Relaxed structures: R-3 ZnSnF6(01-12) on P63mc ZnO(11-20)

1 cell of ZnSnF6(01-12) on 1 of ZnO(11-20), with [2-1-10] along [0001]; the film is strained by +4.0% and +2.1% in the plane and −0.2% along its normal. The learned potential PET-MAD placed the film on the substrate, for up to three pairs of terminations. DFT then relaxed up to 6 Å on each side of the interface, with the rest of the substrate held and the rest of the film rigid, and the same atoms of each slab alone.

The interface (30 F, 28 O, 5 Sn and 33 Zn atoms), relaxed in r2SCAN+rVV10:
96
Lattice="5.2019 0 0 0 5.5981 0 0 0 53.76" pbc="T T F"
O 3.242 0.98 7.062
O 0.642 4.628 7.064
Zn 5.065 0.711 7.308
Zn 2.465 4.895 7.31
Zn 2.601 1.911 8.633
Zn 0 3.692 8.631
O 0.631 1.843 8.684
O 3.232 3.761 8.682
O 3.218 0.95 10.28
Zn 5.193 0.916 10.314
O 0.618 4.651 10.281
Zn 2.592 4.683 10.315
O 0.627 1.866 11.903
Zn 2.603 1.866 11.903
Zn 0.002 3.732 11.903
O 3.228 3.732 11.903
Zn 0.002 0.933 13.519
O 3.228 0.933 13.519
O 0.627 4.665 13.519
Zn 2.603 4.665 13.519
O 0.627 1.866 15.135
Zn 2.603 1.866 15.135
Zn 0.002 3.732 15.135
O 3.228 3.732 15.135
Zn 0.002 0.933 16.751
O 3.228 0.933 16.751
O 0.627 4.665 16.751
Zn 2.603 4.665 16.751
O 0.627 1.866 18.367
Zn 2.603 1.866 18.367
Zn 0.002 3.732 18.367
O 3.228 3.732 18.367
Zn 0.002 0.933 19.983
O 3.228 0.933 19.983
O 0.627 4.665 19.983
Zn 2.603 4.665 19.983
O 0.627 1.866 21.599
Zn 2.603 1.866 21.599
Zn 0.002 3.732 21.599
O 3.228 3.732 21.599
Zn 0.006 0.919 23.208
O 3.239 0.909 23.174
Zn 2.614 4.648 23.235
O 0.637 4.652 23.22
O 0.621 1.842 24.833
Zn 2.59 1.859 24.758
Zn 0.013 3.709 24.825
O 3.241 3.71 24.849
O 3.233 0.869 26.293
Zn 5.199 0.873 26.441
O 0.678 4.621 26.452
Zn 2.659 4.61 26.524
Zn 2.665 1.795 27.919
O 0.708 1.812 28.044
Zn 0.042 3.648 27.991
O 3.313 3.613 28.112
F 3.977 0.464 28.708
F 1.175 4.864 29.388
Sn 0.297 1.013 30.009
F 2.178 1.899 30.019
Zn 3.021 3.963 30.075
F 4.716 2.784 30.397
F 4.136 5.4 30.922
F 0.982 0.83 31.874
F 2.234 3.733 31.877
F 3.856 1.818 33.198
F 4.51 4.501 33.343
Zn 0.274 0.652 33.72
Sn 2.881 3.458 33.74
F 1.292 2.376 34.219
F 1.926 5.118 34.234
F 4.768 0.414 35.567
F 3.608 3.232 35.558
F 1.878 1.272 36.902
F 1.256 4.126 36.894
Sn 0.287 0.186 37.4
Zn 2.889 2.983 37.402
F 4.527 1.846 37.91
F 3.893 4.702 37.895
F 2.167 2.74 39.243
F 1.007 5.559 39.234
F 3.857 0.854 40.57
F 4.479 3.598 40.578
Sn 2.888 2.512 41.077
Zn 0.288 5.309 41.078
F 1.32 1.408 41.578
F 1.907 4.16 41.584
F 3.64 2.335 42.889
F 4.867 5.117 43.009
F 1.752 0.613 44.401
F 1.282 3.341 44.39
Zn 2.87 2.205 44.704
Sn 0.239 4.987 44.913
F 4.313 1.001 45.318
F 3.863 3.806 45.282
F 0.911 4.875 46.685

The strained slab of R-3 ZnSnF6(01-12) alone (30 F, 5 Sn and 5 Zn atoms), relaxed in r2SCAN+rVV10:
40
Lattice="5.2019 0 0 0 5.5981 0 0 0 32" pbc="T T F"
F 4.912 1.081 6.711
F 1.932 2.145 8.141
F 1.484 4.961 8.102
Sn 0.352 0.97 8.487
Zn 2.915 3.752 8.728
F 4.512 2.61 9.003
F 4.046 5.346 8.992
F 0.926 0.838 10.391
F 2.153 3.624 10.539
F 3.872 1.809 11.838
F 4.457 4.55 11.843
Zn 0.298 0.654 12.296
Sn 2.889 3.45 12.355
F 1.294 2.369 12.826
F 1.929 5.111 12.841
F 4.77 0.408 14.174
F 3.611 3.226 14.165
F 1.881 1.265 15.509
F 1.259 4.119 15.501
Sn 0.29 0.179 16.007
Zn 2.892 2.977 16.009
F 4.53 1.839 16.517
F 3.895 4.696 16.502
F 2.169 2.734 17.85
F 1.01 5.552 17.841
F 3.86 0.847 19.177
F 4.482 3.591 19.185
Sn 2.891 2.506 19.683
Zn 0.291 5.303 19.685
F 1.323 1.401 20.185
F 1.91 4.153 20.19
F 3.642 2.328 21.496
F 4.87 5.111 21.616
F 1.755 0.607 23.008
F 1.285 3.335 22.997
Zn 2.872 2.199 23.311
Sn 0.242 4.98 23.52
F 4.316 0.994 23.925
F 3.865 3.8 23.889
F 0.913 4.869 25.292
